Relaxed point defects in PdGe64 (R-3m)

Each is one defect in a periodic cell, named by the atoms that it adds and removes. Nearby atoms may have rearranged, and its site needn't be the most stable one. Unless it was free, the lattice is the bulk crystal's, which may come from another functional.

One interstitial B atom (BGe64Pd, charge +2, atomic moments summing to 0.6 μB), loosely relaxed in r2SCAN:
66
Lattice="8.0602 4.6536 6.5719 -8.0602 4.6536 6.5719 0 -9.3071 6.5719" pbc="T T T"
Ge -0.026 -2.338 2.891
Ge -2.094 1.123 2.954
Ge 2.045 1.118 3.074
Ge -0.039 -0.015 3.71
Ge 2.244 -3.31 6.047
Ge -0.499 -6.87 6.078
Ge -2.132 -3.411 6.142
Ge -6.016 3.312 6.115
Ge 6.007 3.395 6.13
Ge -4.112 0.025 6.177
Ge -0.039 -0.003 6.163
Ge 4.052 0.031 6.167
Ge -1.987 3.507 6.161
Ge 2.032 3.495 6.312
Ge 0.111 -4.212 6.703
Ge -2.082 -1.096 7.001
Ge 2.023 -1.065 6.989
Ge -0.01 2.31 6.998
Ge -3.973 2.354 7.016
Ge 4.021 2.309 7.076
B 0.586 -5.949 7.648
Ge 0.077 -4.998 9.446
Ge -2.033 -1.231 9.449
Ge 1.982 -1.197 9.441
Ge 5.987 -1.162 9.417
Ge -2.029 5.808 9.434
Ge 1.974 5.793 9.45
Ge -4.052 -4.668 9.455
Ge 4.004 -4.674 9.451
Ge -6.067 -1.155 9.471
Ge -3.965 2.298 9.454
Ge -0.014 2.293 9.452
Ge 4.008 2.287 9.508
Ge -0.008 -2.48 10.152
Ge 3.997 -2.348 10.245
Ge -6.025 1.199 10.19
Ge -0.033 4.627 10.246
Ge -2.073 -5.856 10.287
Ge -4.075 -2.348 10.274
Ge -1.989 1.096 10.295
Ge 1.982 1.123 10.288
Ge 6.029 1.148 10.268
Ge -3.988 4.603 10.297
Ge 3.954 4.614 10.303
Ge 2.118 -5.886 10.476
Ge -0.075 -2.368 12.661
Ge -4.085 -2.311 12.731
Ge 3.896 -2.348 12.7
Ge 2.011 1.136 12.745
Ge -1.985 1.161 12.749
Ge -0.036 4.563 12.695
Pd -7.886 -4.552 13.121
Ge -0.003 -0.033 13.547
Ge -2.084 -3.497 13.554
Ge 1.907 -3.484 13.58
Ge -3.989 0.002 13.557
Ge 4.01 -0.045 13.576
Ge -2.055 3.478 13.55
Ge 1.98 3.463 13.582
Ge -0.008 6.855 13.589
Ge 5.789 -3.59 13.661
Ge -6.189 -2.913 13.886
Ge -0.014 -0.035 16.033
Ge -2.046 -1.181 16.823
Ge 2.009 -1.2 16.83
Ge -0.064 2.348 16.771

One interstitial F atom (FGe64Pd, charge +1), loosely relaxed in r2SCAN:
66
Lattice="8.0602 4.6536 6.5719 -8.0602 4.6536 6.5719 0 -9.3071 6.5719" pbc="T T T"
Ge 0.002 -2.38 2.915
Ge 2.002 1.175 2.882
Ge -2.081 1.107 3.013
Ge -0.011 -0.032 3.682
Ge 6.013 3.126 6.036
Ge 0.194 -6.854 6.058
Ge -0.005 -0.019 6.144
Ge -5.98 3.494 6.144
Ge -2.037 -3.473 6.17
Ge 2.02 -3.489 6.174
Ge -4.054 0.012 6.193
Ge 4.008 -0.014 6.166
Ge -2.014 3.481 6.194
Ge 1.979 3.484 6.165
Pd 7.718 4.716 6.723
Ge -0.006 -4.593 7.023
Ge -2.031 -1.15 6.974
Ge 1.993 -1.173 6.974
Ge -4.01 2.327 7.041
Ge -0.014 2.297 6.98
Ge 3.957 2.304 7.037
F -1.977 -5.972 7.745
Ge -4.042 -4.661 9.446
Ge 3.997 -4.677 9.427
Ge -6.03 -1.156 9.422
Ge -2.014 -1.17 9.438
Ge 1.999 -1.172 9.427
Ge -0.008 2.296 9.436
Ge -2.034 5.779 9.42
Ge 2.015 5.816 9.449
Ge -0.012 -4.645 9.492
Ge 6.047 -1.165 9.453
Ge -4.037 2.315 9.494
Ge 4.012 2.306 9.492
Ge -4.035 -2.335 10.235
Ge 4.011 -2.346 10.213
Ge -0.008 4.643 10.216
Ge -2.037 -5.816 10.317
Ge 1.995 -5.818 10.287
Ge -0.004 -2.319 10.289
Ge -6.043 1.142 10.301
Ge 1.99 1.142 10.273
Ge -2.018 1.15 10.287
Ge 6.028 1.152 10.289
Ge 3.973 4.619 10.324
Ge -4.052 4.654 10.279
Ge -3.961 -2.313 12.684
Ge -0.021 -2.312 12.748
Ge 3.871 -2.317 12.653
Ge -2.019 1.157 12.747
Ge 1.982 1.169 12.729
Ge -0.02 4.577 12.667
Ge -2.005 -3.497 13.542
Ge -4.039 -0.007 13.545
Ge 3.994 0.018 13.547
Ge 1.953 -3.51 13.563
Ge -5.957 -3.435 13.558
Ge -0.015 0.005 13.579
Ge -2.041 3.488 13.562
Ge 2.015 3.496 13.551
Ge 0.09 6.878 13.604
Ge 5.898 -3.11 13.738
Ge 0.004 -0.006 16.041
Ge -2.036 -1.179 16.782
Ge 2.015 -1.167 16.84
Ge 0.027 2.338 16.788

One interstitial F atom (FGe64Pd, atomic moments summing to 0.6 μB), loosely relaxed in r2SCAN:
66
Lattice="8.0602 4.6536 6.5719 -8.0602 4.6536 6.5719 0 -9.3071 6.5719" pbc="T T T"
Pd -0.207 0.094 0.311
Ge 0.001 -2.383 2.89
Ge 2.009 1.18 2.873
Ge -2.076 1.12 2.985
Ge -0.01 -0.034 3.674
Ge 0.164 -6.855 6.046
Ge 0.002 -0.021 6.142
Ge 5.988 3.342 6.1
Ge -2.043 -3.472 6.162
Ge 2.011 -3.497 6.171
Ge -4.052 0.007 6.183
Ge 4.008 -0.004 6.167
Ge -6.021 3.469 6.151
Ge -2.014 3.478 6.195
Ge 1.989 3.478 6.175
Ge -0.017 -4.608 7.013
Ge -2.028 -1.151 6.974
Ge 2.005 -1.179 6.972
Ge -4.027 2.327 7.023
Ge -0.012 2.294 6.981
Ge 3.986 2.31 7.015
F -1.973 -5.938 7.757
Ge 4.012 -4.685 9.427
Ge -6.035 -1.169 9.422
Ge -2.017 -1.171 9.441
Ge 1.998 -1.17 9.428
Ge 6.034 -1.166 9.448
Ge -0.012 2.295 9.437
Ge -2.034 5.792 9.432
Ge -4.048 -4.675 9.451
Ge -0.012 -4.657 9.484
Ge -4.051 2.319 9.477
Ge 4.009 2.31 9.471
Ge 2.002 5.813 9.45
Ge 4.006 -2.353 10.216
Ge -4.036 -2.347 10.239
Ge -0.017 4.634 10.236
Ge -2.037 -5.825 10.32
Ge 2 -5.814 10.292
Ge -0.005 -2.331 10.278
Ge -6.048 1.133 10.292
Ge 1.993 1.145 10.273
Ge -2.032 1.153 10.279
Ge 6.023 1.155 10.281
Ge 3.976 4.622 10.31
Ge -4.052 4.653 10.28
Ge -3.951 -2.32 12.689
Ge -0.011 -2.32 12.737
Ge 3.897 -2.32 12.658
Ge -2.032 1.152 12.741
Ge 1.99 1.158 12.731
Ge -0.014 4.568 12.69
Ge -5.945 -3.431 13.546
Ge -4.046 -0.014 13.544
Ge 2.019 3.48 13.549
Ge -1.993 -3.505 13.553
Ge 1.967 -3.512 13.562
Ge -0.021 -0.001 13.566
Ge 3.998 0.002 13.552
Ge -2.048 3.481 13.557
Ge 0.022 6.861 13.575
Ge 5.941 -3.129 13.699
Ge -0.015 -0.013 16.028
Ge -2.038 -1.188 16.813
Ge 1.999 -1.17 16.844
Ge 0.015 2.333 16.778

One interstitial F atom (FGe128Pd2, charge -1), loosely relaxed in r2SCAN:
131
Lattice="8.0602 -4.6536 13.1438 -8.0602 -4.6536 13.1438 0 -9.3071 -13.1438" pbc="T T T"
Ge -0.001 -9.298 -9.507
Ge -0.006 -9.297 -7.044
Ge -2.012 -10.46 -6.174
Ge 1.947 -10.506 -6.151
Ge -0.003 -6.991 -6.179
F 0.065 -11.645 -5.386
Ge -2.006 -10.462 -3.707
Ge 2.023 -10.459 -3.691
Ge 0.002 -7.004 -3.71
Ge -4.025 -11.623 -2.916
Ge 4.035 -11.625 -2.91
Ge 0.001 -4.663 -2.918
Ge 0.002 -11.617 -2.849
Ge -2.01 -8.155 -2.842
Ge 2.011 -8.15 -2.845
Ge -3.969 -11.609 -0.467
Ge 3.988 -11.615 -0.461
Ge 0.006 -4.722 -0.466
Ge 0.002 -11.62 -0.39
Ge -1.998 -8.151 -0.384
Ge 2.006 -8.155 -0.389
Pd 0.002 -0.001 0.004
Ge -2.002 -12.798 0.41
Ge 2.002 -12.795 0.409
Ge -5.935 -12.719 0.429
Ge 5.939 -12.738 0.433
Ge -4.03 -9.302 0.4
Ge 4.029 -9.304 0.404
Ge -2.02 -5.823 0.405
Ge 2.022 -5.83 0.403
Ge -0.011 -2.462 0.434
Ge -0.001 -9.311 0.48
Ge -6.013 -12.786 2.877
Ge -2.025 -12.809 2.861
Ge 2.022 -12.806 2.86
Ge 6.018 -12.788 2.876
Ge -4.042 -9.313 2.857
Ge 4.041 -9.314 2.86
Ge -2.012 -5.813 2.858
Ge 2.017 -5.82 2.855
Ge 0.002 -2.363 2.888
Ge 0 -9.298 2.955
Ge -4.024 -13.951 3.734
Ge -0.004 -13.956 3.677
Ge 4.015 -13.95 3.72
Ge -6.043 -10.47 3.721
Ge -2.057 -10.492 3.704
Ge 2.047 -10.49 3.71
Ge 6.037 -10.471 3.716
Ge -4.032 -6.981 3.669
Ge 4.03 -6.983 3.673
Ge -0.003 -6.935 3.731
Ge -2.029 -3.501 3.713
Ge 2.03 -3.508 3.698
Ge -0.005 -13.985 6.133
Pd -0.007 -9.277 6.085
Ge -4.054 -6.973 6.127
Ge 4.063 -6.98 6.128
Ge 2.07 -3.51 6.138
Ge -4.067 -13.998 6.187
Ge 4.026 -13.976 6.171
Ge -6.051 -10.471 6.179
Ge -2.146 -10.541 6.168
Ge 2.141 -10.525 6.171
Ge 6.055 -10.472 6.173
Ge 0.001 -6.789 6.199
Ge -2.05 -3.486 6.157
Ge -2.025 -15.113 6.972
Ge 2.003 -15.119 6.971
Ge -4.098 -11.692 7.04
Ge -0.01 -11.689 6.998
Ge 4.085 -11.676 7.041
Ge -6.046 -8.144 6.977
Ge -2.074 -8.103 6.998
Ge 2.061 -8.086 7.002
Ge 6.047 -8.148 6.975
Ge -4.044 -4.657 6.965
Ge 4.055 -4.667 6.962
Ge 0.005 -4.471 7.073
Ge -2.005 -15.116 9.428
Ge 2.015 -15.12 9.426
Ge 0.003 -11.641 9.446
Ge -6.033 -8.146 9.433
Ge -2.027 -8.14 9.444
Ge 2.031 -8.142 9.447
Ge 6.043 -8.147 9.43
Ge -4.016 -4.659 9.426
Ge 4.021 -4.66 9.425
Ge -4.035 -11.636 9.494
Ge 4.042 -11.638 9.497
Ge 0.004 -4.659 9.517
Ge -0.003 -9.302 10.24
Ge 0.001 -16.25 10.271
Ge -2.009 -12.796 10.281
Ge 2.008 -12.8 10.278
Ge -4.029 -9.299 10.281
Ge 4.031 -9.3 10.28
Ge -6.014 -5.828 10.273
Ge -2.018 -5.825 10.284
Ge 2.016 -5.828 10.289
Ge 6.015 -5.829 10.269
Ge 0.014 -16.155 12.723
Ge -2.018 -12.788 12.741
Ge 2.019 -12.792 12.736
Ge -4.025 -9.311 12.74
Ge 0.002 -9.304 12.705
Ge 4.03 -9.313 12.739
Ge -5.935 -5.881 12.722
Ge 5.94 -5.897 12.721
Ge -2.01 -5.818 12.737
Ge 2.011 -5.817 12.743
Ge 2.006 -10.464 13.545
Ge -0.003 -13.892 13.614
Ge -2.01 -10.462 13.551
Ge -3.977 -7.005 13.615
Ge -0.003 -6.982 13.55
Ge 3.969 -7.009 13.614
Ge -2.008 -10.467 16.014
Ge 2.013 -10.469 16.008
Ge 0.001 -6.984 16.014
Ge 0.002 -13.957 16.066
Ge -4.018 -6.976 16.063
Ge 4.025 -6.979 16.061
Ge -0.002 -11.619 16.861
Ge -2.004 -8.146 16.868
Ge 2.001 -8.147 16.86
Ge 0.003 -11.625 19.324
Ge -1.992 -8.145 19.331
Ge 2.003 -8.149 19.322
Ge 0.002 -9.303 20.179
Ge 0.005 -9.306 22.654

One interstitial N atom (Ge64NPd, charge -3), loosely relaxed in r2SCAN:
66
Lattice="8.0602 4.6536 6.5719 -8.0602 4.6536 6.5719 0 -9.3071 6.5719" pbc="T T T"
Ge -0.004 -2.325 2.884
Ge 2.055 1.142 2.858
Ge -2.055 1.161 2.851
Ge -0.01 0.043 3.628
Ge -2.097 -3.529 6.106
Ge 2.124 -3.525 6.08
Ge 0.003 0.124 6.062
Ge -3.875 -0.126 6.208
Ge 3.849 -0.143 6.24
Ge -5.891 3.414 6.192
Ge -2.03 3.526 6.188
Ge 2.041 3.51 6.186
Ge 5.887 3.458 6.189
Ge 0.043 -6.718 6.25
Ge -3.941 2.214 7.01
Ge 3.955 2.21 7.01
Ge -0.004 2.386 6.959
Ge -1.683 -1.33 7.11
Ge 1.675 -1.334 7.123
Ge 0.018 -4.146 7.172
N 0.017 -2.268 7.819
Ge -4.025 -4.653 9.435
Ge 3.998 -4.648 9.425
Ge -6.078 -1.182 9.415
Ge 6.083 -1.178 9.429
Ge -0.008 2.309 9.441
Ge -2.044 5.798 9.438
Ge 2.024 5.792 9.429
Ge -0.008 -4.733 9.545
Ge -2.105 -1.115 9.521
Ge 2.122 -1.083 9.529
Ge -4.022 2.343 9.459
Ge 4.027 2.357 9.456
Ge 0.012 -2.296 9.873
Ge -6.031 1.135 10.225
Ge 6.02 1.144 10.243
Ge 2.019 -5.865 10.3
Ge -2.043 -5.849 10.301
Ge -4.082 -2.332 10.278
Ge 4.075 -2.32 10.284
Ge -2.04 1.183 10.331
Ge 2.031 1.211 10.329
Ge -4.037 4.641 10.336
Ge -0.014 4.649 10.259
Ge 4.025 4.658 10.314
Ge 0.02 -2.318 12.566
Ge -3.998 -2.353 12.731
Ge 4.011 -2.335 12.734
Ge -0.026 4.639 12.728
Ge -1.963 1.164 12.788
Ge 1.979 1.199 12.782
Ge 1.983 -3.471 13.541
Ge -3.988 -0.029 13.524
Ge 3.984 -0.008 13.54
Ge -2.063 3.498 13.548
Ge 2.034 3.539 13.533
Ge -5.997 -3.482 13.563
Ge -1.962 -3.456 13.55
Ge 6.026 -3.437 13.553
Ge 0.013 -0.058 13.59
Ge -0.019 6.959 13.562
Ge -0.006 -0.004 16.068
Ge -2.072 -1.186 16.853
Ge 2.043 -1.199 16.86
Ge -0.001 2.331 16.908
Pd 0.007 0.056 19.111

One interstitial N atom (Ge64NPd, charge -1), loosely relaxed in r2SCAN:
66
Lattice="8.0602 4.6536 6.5719 -8.0602 4.6536 6.5719 0 -9.3071 6.5719" pbc="T T T"
Pd -0.634 0.585 1.176
Ge 0.103 -2.417 2.764
Ge 2.055 1.131 2.829
Ge -2.079 1.179 3.15
Ge 0.057 -0.109 3.633
Ge -1.956 -3.42 5.966
Ge -0.149 -6.897 6.136
Ge 0.029 -0.044 6.105
Ge 4.053 -0.009 6.12
Ge 2.071 3.462 6.121
Ge 2.044 -3.499 6.167
Ge -4.055 -0.043 6.173
Ge -6.044 3.448 6.156
Ge 6.115 3.684 6.279
Ge -1.908 3.461 6.454
Ge -0.005 -4.598 6.933
Ge -2.007 -1.169 6.925
Ge 2.047 -1.174 6.939
Ge 4.129 2.336 6.904
Ge 0.119 2.246 7.027
Ge -4.025 2.285 6.983
N -3.319 -5.385 8.056
Ge 4.107 -4.821 9.337
Ge 6.076 -1.184 9.35
Ge 0.001 -4.707 9.429
Ge -1.987 -1.219 9.398
Ge 2.04 -1.226 9.396
Ge -4.006 2.261 9.441
Ge 4.064 2.292 9.37
Ge 2.041 5.812 9.398
Ge -6.035 -1.254 9.476
Ge 0.104 2.23 9.457
Ge -1.966 5.798 9.506
Ge -3.841 -4.844 9.752
Ge 4.072 -2.484 9.991
Ge 6.121 1.17 10.118
Ge 2.039 -5.852 10.223
Ge -3.987 -2.428 10.204
Ge 0.017 -2.381 10.239
Ge -1.966 1.106 10.224
Ge -3.997 4.6 10.234
Ge 0.057 4.58 10.209
Ge -6.002 1.077 10.279
Ge 2.1 1.084 10.297
Ge 3.976 4.579 10.291
Ge -1.843 -5.87 10.641
Ge 3.851 -2.363 12.372
Ge -4.063 -2.416 12.67
Ge -0.045 -2.373 12.706
Ge -2.007 1.115 12.687
Ge 0.05 4.601 12.664
Ge 1.983 1.169 12.767
Ge 4.062 -0.018 13.042
Ge -6.15 -3.509 13.509
Ge 1.978 -3.508 13.489
Ge -4.017 -0.095 13.467
Ge -0.013 -0.054 13.541
Ge -1.987 3.457 13.466
Ge -0.007 6.917 13.465
Ge -2.039 -3.477 13.63
Ge 2.003 3.466 13.595
Ge 5.561 -2.389 14.072
Ge 0.01 -0.048 16.011
Ge -0.031 2.28 16.828
Ge -1.965 -1.205 16.948
Ge 2.035 -1.193 16.851

One interstitial N atom (Ge64NPd, charge -2, atomic moments summing to 0.6 μB), relaxed in r2SCAN:
66
Lattice="8.0602 4.6536 6.5719 -8.0602 4.6536 6.5719 0 -9.3071 6.5719" pbc="T T T"
Pd 0.003 -0.094 0.603
Ge 0.007 -2.269 2.753
Ge -2.093 1.214 2.9
Ge 2.098 1.207 2.909
Ge -0.006 0.062 3.586
N 0.005 -4.629 4.601
Ge -4.05 0.043 6.137
Ge -0.005 -0.024 6.085
Ge 4.045 0.047 6.144
Ge -5.985 3.436 6.111
Ge 5.995 3.423 6.086
Ge 2.144 -3.402 6.243
Ge -2.031 3.486 6.164
Ge 2.009 3.493 6.161
Ge -0.001 -7.026 6.255
Ge -2.131 -3.415 6.255
Ge 0.012 -4.578 6.605
Ge -0.011 2.302 6.935
Ge -2.056 -1.099 6.988
Ge 2.04 -1.098 6.985
Ge -4.03 2.322 7.048
Ge 4.014 2.343 7.026
Ge 0.011 -4.65 9.345
Ge 4.062 -4.67 9.444
Ge -5.965 -1.199 9.363
Ge 5.986 -1.189 9.391
Ge -1.989 -1.128 9.443
Ge 2.004 -1.123 9.436
Ge -0.006 2.286 9.404
Ge -2.034 5.824 9.439
Ge 2.01 5.823 9.441
Ge -4.045 -4.687 9.45
Ge -4.205 2.234 9.532
Ge 4.18 2.271 9.498
Ge -3.989 -2.349 10.204
Ge 0.007 -2.33 10.228
Ge 3.996 -2.338 10.218
Ge -2.06 1.195 10.245
Ge 2.057 1.205 10.227
Ge -0.015 4.622 10.193
Ge -2.002 -5.777 10.267
Ge 2.02 -5.778 10.259
Ge -4.013 4.605 10.27
Ge 4 4.623 10.26
Ge -6.371 0.978 10.428
Ge 6.369 0.991 10.432
Ge -3.985 -2.293 12.668
Ge -0.009 -2.316 12.715
Ge 3.975 -2.306 12.678
Ge -1.981 1.148 12.701
Ge 1.999 1.132 12.687
Ge -0.004 4.497 12.659
Ge -0.017 6.785 13.448
Ge -2.013 -3.493 13.542
Ge 1.989 -3.491 13.544
Ge 2.053 3.436 13.502
Ge -2.062 3.456 13.525
Ge -5.918 -3.47 13.594
Ge 5.911 -3.474 13.586
Ge -3.972 0.008 13.567
Ge 0.004 0.001 13.583
Ge 3.977 -0.009 13.568
Ge 0.016 0.176 16.067
Ge 1.973 -1.153 16.813
Ge -1.957 -1.144 16.789
Ge 0.01 2.737 17.005
